Relaxed structures from a DFT study of an O vacancy holding one H in amorphous In-Ga-Zn oxide (In:Ga:Zn = 4:1:1)

They can include metastable forms and reference structures, such as a clean host or a free molecule. Learned potentials proposed many of the starting structures, and made any amorphous part.

A periodic cell (Ga12HIn48O101Zn12, charge +1), relaxed in r2SCAN:
174
Lattice="13.1759 0 0 0 13.1759 0 0 0 13.1759" pbc="T T T"
In 10.719 12.519 0.137
O 1.569 6.669 0.229
O 2.643 1.511 0.336
O 4.021 11.401 0.25
O 0.897 9.39 0.404
In 7.439 6.995 0.48
O 9.133 5.811 0.647
O 6.25 8.826 0.554
O 5.12 0.789 0.745
O 11.793 1.173 0.776
O 11.832 10.952 0.931
O 1.254 12.457 0.872
O 12.068 4.854 0.984
O 6.613 11.524 1.023
O 12.166 7.442 1.139
O 7.964 1.301 1.174
In 10.884 9.064 1.2
O 0.907 3.05 1.278
Ga 0.447 10.915 1.406
O 9.234 11.862 1.378
O 4.33 3.412 1.529
O 8.786 8.889 1.503
In 3.258 12.922 1.514
O 3.266 9.311 1.611
O 3.861 6.425 1.678
In 5.115 10.199 1.835
In 6.043 2.205 1.982
Ga 2.605 2.688 1.955
In 2.187 7.699 2.038
In 12.204 3.025 2.196
Zn 7.476 12.742 2.189
Zn 9.069 2.139 2.508
Ga 12.354 6.097 2.473
In 8.898 5.233 2.637
O 7.286 6.629 2.585
O 7.494 3.505 2.792
O 10.26 3.564 2.847
Ga 7.612 8.4 2.985
O 3.043 1.216 3.101
In 4.331 5.038 3.053
O 0.775 6.843 3.176
O 0.916 10.653 3.168
O 4.061 11.693 3.152
O 10.996 9.648 3.296
In 9.902 11.462 3.286
O 10.675 6.413 3.372
O 2.5 3.893 3.46
O 6.11 9.341 3.451
O 6.353 0.748 3.566
O 9.507 0.654 3.691
O 12.469 1.803 3.833
O 12.69 4.622 3.751
O 7.964 11.562 3.948
Zn 2.656 10.695 4.136
O 11.482 12.109 4.448
Ga 11.164 0.729 4.525
O 5.217 4.011 4.589
Zn 10.847 4.585 4.58
In 1.426 5.44 4.564
In 10.401 8.085 4.596
O 8.416 8.644 4.622
In 12.656 10.398 4.601
In 4.646 13.024 4.696
O 3.59 6.128 4.834
In 2.565 2.269 4.89
In 7.185 3.528 4.862
O 8.859 4.902 4.862
O 2.513 8.933 4.923
In 7.894 0.198 5.132
In 6.914 10.24 5.226
O 12.35 8.424 5.411
Zn 4.043 7.913 5.476
O 1.075 1.086 5.801
In 12.871 2.688 5.755
O 4.214 1.547 5.886
O 3.096 11.809 5.851
O 1.468 3.8 5.965
O 6.202 12.234 5.956
O 11.07 1.697 6.104
O 7.837 2.029 6.067
O 5.176 9.394 6.198
O 11.759 4.499 6.385
In 4.72 5.026 6.426
O 1.064 6.474 6.416
O 10.124 7.155 6.541
O 0.322 10.751 6.508
In 1.335 8.682 6.583
O 9.218 12.675 6.595
In 8.539 5.649 6.759
In 12.21 6.832 6.834
O 6.748 4.477 6.855
In 1.493 12.695 7.022
O 7.796 9.801 7.212
Zn 3.892 10.597 7.221
O 4.616 6.934 7.334
O 10.322 9.974 7.289
Zn 1.623 4.869 7.603
Ga 4.034 1.927 7.701
In 6.205 8.313 7.664
Ga 9.261 8.496 7.66
In 10.455 0.785 7.836
O 3.747 3.788 7.815
Zn 12.118 10.116 7.838
Ga 8.987 11.294 7.774
Zn 6.067 12.718 7.843
O 7.877 7.198 7.889
In 7.514 2.738 7.99
O 9.316 4.273 8.107
Ga 11.182 4.337 8.142
O 13.141 8.409 8.23
O 2.728 9.163 8.197
O 5.775 1.447 8.319
O 2.739 0.859 8.399
O 12.48 0.788 8.506
O 11.878 5.944 8.672
O 4.6 11.677 8.691
O 1.18 11.817 8.879
O 7.549 11.893 8.979
O 10.278 12.101 9.036
O 8.975 1.545 9.109
O 2.053 6.192 9.12
O 1.222 3.722 9.163
In 3.687 7.524 9.303
O 11.343 3.147 9.497
O 9.576 8.347 9.525
O 5.505 8.775 9.554
In 1.237 9.846 9.68
Zn 5.998 10.783 9.696
In 0.168 6.74 9.847
In 0.077 2.236 9.883
O 12.257 10.434 9.926
O 7.276 3.401 10.006
In 3.041 4.319 9.986
In 12.455 12.5 9.988
In 2.896 12.685 10.028
H 7.26 6.178 10.098
Zn 5.864 1.55 10.28
In 9.379 3.617 10.255
O 4.454 5.838 10.335
Ga 8.601 7.006 10.426
In 8.891 12.897 10.424
O 4.614 3.085 10.673
In 10.534 9.663 10.814
O 0.843 0.468 10.99
O 9.717 5.623 10.963
O 0.818 8.309 11.03
O 2.531 10.845 10.967
In 6.091 4.692 11.103
O 4.458 0.404 11.157
O 10.941 0.224 11.418
O 7.277 0.585 11.52
O 6.366 10.638 11.564
O 3.73 8.161 11.738
In 5.815 8.483 11.658
O 12.732 6.065 11.761
O 7.973 8.106 11.826
O 9.403 11.112 11.846
O 12.953 2.843 11.927
O 9.409 2.736 12.147
O 2.683 4.393 12.162
Zn 11.18 2.103 12.286
O 11.089 8.375 12.317
O 5.845 6.227 12.533
In 5.629 12.428 12.497
Ga 7.801 2.014 12.647
In 4.279 2.364 12.6
In 10.842 6.091 12.713
In 3.651 6.239 12.736
Ga 0.159 7.812 12.739
In 2.799 9.835 12.722
O 6.373 3.163 12.771
In 0.686 4.598 12.912
In 0.647 1.1 13.051
In 7.933 10.238 13.171

A periodic cell (Ga12HIn48O101Zn12, charge +1), relaxed in HSE06:
174
Lattice="13.1759 0 0 0 13.1759 0 0 0 13.1759" pbc="T T T"
In 10.738 12.531 0.164
O 2.644 1.525 0.328
O 1.594 6.687 0.263
O 4.021 11.399 0.267
O 0.923 9.439 0.361
In 7.41 6.969 0.471
O 6.241 8.804 0.545
O 9.139 5.842 0.64
O 5.121 0.775 0.751
O 11.81 1.184 0.779
O 11.845 10.951 0.909
O 1.253 12.481 0.888
O 12.086 4.897 0.982
O 6.637 11.505 1
O 12.196 7.497 1.128
O 7.95 1.322 1.175
In 10.881 9.086 1.188
O 0.91 3.067 1.276
Ga 0.457 10.926 1.396
O 9.272 11.918 1.412
O 8.793 8.945 1.493
In 3.252 12.923 1.515
O 4.342 3.382 1.559
O 3.289 9.287 1.607
O 3.882 6.385 1.7
In 5.124 10.199 1.829
In 6.054 2.189 1.998
Ga 2.603 2.68 1.954
In 2.244 7.673 2.07
In 12.225 3.067 2.214
Zn 7.498 12.733 2.171
Zn 9.07 2.151 2.517
Ga 12.372 6.14 2.46
In 8.919 5.248 2.622
O 7.328 6.655 2.569
O 7.501 3.51 2.797
O 10.269 3.586 2.818
Ga 7.639 8.428 2.959
O 2.99 1.201 3.088
In 4.308 4.999 3.08
O 4.059 11.698 3.149
O 0.809 6.841 3.177
O 0.911 10.656 3.163
O 11.003 9.657 3.292
In 9.9 11.452 3.3
O 10.686 6.443 3.352
O 6.142 9.37 3.432
O 2.493 3.865 3.477
O 6.348 0.732 3.559
O 9.498 0.685 3.719
O 12.69 4.663 3.733
O 12.442 1.855 3.865
O 7.98 11.572 3.965
Zn 2.653 10.692 4.133
O 11.484 12.119 4.427
Ga 11.16 0.735 4.527
O 5.261 4.045 4.599
Zn 10.865 4.599 4.569
In 1.411 5.422 4.573
In 10.412 8.091 4.588
O 8.443 8.67 4.596
In 12.655 10.411 4.591
In 4.657 13.011 4.692
O 3.57 6.095 4.845
In 2.508 2.226 4.879
In 7.216 3.549 4.861
O 8.875 4.919 4.857
O 2.523 8.937 4.953
In 7.893 0.203 5.134
In 6.929 10.237 5.221
O 12.344 8.445 5.414
Zn 4.034 7.884 5.486
O 1.049 1.056 5.826
In 12.851 2.655 5.814
O 3.105 11.795 5.848
O 4.173 1.53 5.854
O 6.202 12.231 5.947
O 1.435 3.773 5.959
O 11.076 1.648 6.134
O 7.809 2.033 6.061
O 5.202 9.371 6.186
O 11.749 4.471 6.395
In 4.738 5.007 6.429
O 1.044 6.469 6.412
O 10.139 7.162 6.538
O 0.323 10.752 6.493
In 1.322 8.686 6.582
O 9.189 12.675 6.614
In 8.556 5.645 6.757
In 12.212 6.855 6.841
O 6.77 4.477 6.856
In 1.523 12.666 7.018
O 7.795 9.803 7.207
Zn 3.907 10.566 7.203
O 4.632 6.92 7.311
O 10.315 9.98 7.317
Zn 1.61 4.841 7.604
Ga 4.033 1.917 7.671
In 6.211 8.306 7.658
Ga 9.262 8.499 7.658
O 3.749 3.772 7.79
O 7.88 7.207 7.834
Zn 12.12 10.13 7.838
Ga 8.972 11.291 7.786
Zn 6.069 12.708 7.841
In 10.431 0.764 7.855
In 7.516 2.737 7.987
O 9.32 4.291 8.116
Ga 11.179 4.355 8.154
O 13.142 8.423 8.226
O 2.718 9.138 8.198
O 5.772 1.448 8.307
O 2.774 0.813 8.375
O 12.427 0.809 8.571
O 11.916 5.949 8.663
O 4.606 11.651 8.676
O 1.177 11.817 8.88
O 7.538 11.883 8.991
O 8.965 1.55 9.107
O 2.039 6.176 9.127
O 10.251 12.1 9.051
O 1.253 3.668 9.162
In 3.691 7.484 9.253
O 11.335 3.197 9.531
O 9.554 8.358 9.53
O 5.493 8.744 9.54
In 1.242 9.854 9.686
Zn 5.996 10.759 9.691
In 0.047 2.253 9.913
In 0.172 6.757 9.857
O 12.248 10.453 9.938
O 7.272 3.42 9.99
In 3.033 4.315 9.998
In 12.455 12.509 10.016
In 2.928 12.656 10.001
H 7.271 6.19 10.067
Zn 5.849 1.542 10.271
In 9.367 3.636 10.26
O 4.472 5.815 10.268
Ga 8.605 7.011 10.441
In 8.882 12.892 10.435
O 4.585 3.071 10.697
In 10.526 9.674 10.811
O 0.811 0.48 11.007
O 9.722 5.634 10.973
O 0.796 8.327 11.026
O 2.55 10.838 10.959
In 6.065 4.675 11.084
O 4.466 0.374 11.154
O 10.92 0.202 11.445
O 7.274 0.578 11.519
In 5.795 8.46 11.645
O 6.322 10.613 11.565
O 12.748 6.101 11.776
O 3.731 8.14 11.761
O 7.93 8.091 11.829
O 9.371 11.094 11.843
O 12.945 2.858 11.943
O 9.395 2.728 12.129
O 2.658 4.454 12.147
Zn 11.168 2.099 12.3
O 10.986 8.38 12.325
O 5.829 6.199 12.515
In 5.626 12.412 12.504
Ga 7.793 2.01 12.641
In 4.305 2.325 12.612
O 6.361 3.15 12.747
In 10.846 6.137 12.708
In 2.825 9.833 12.718
In 3.652 6.239 12.766
Ga 0.219 7.82 12.762
In 0.677 4.61 12.911
In 0.649 1.112 13.055
In 7.909 10.195 13.127
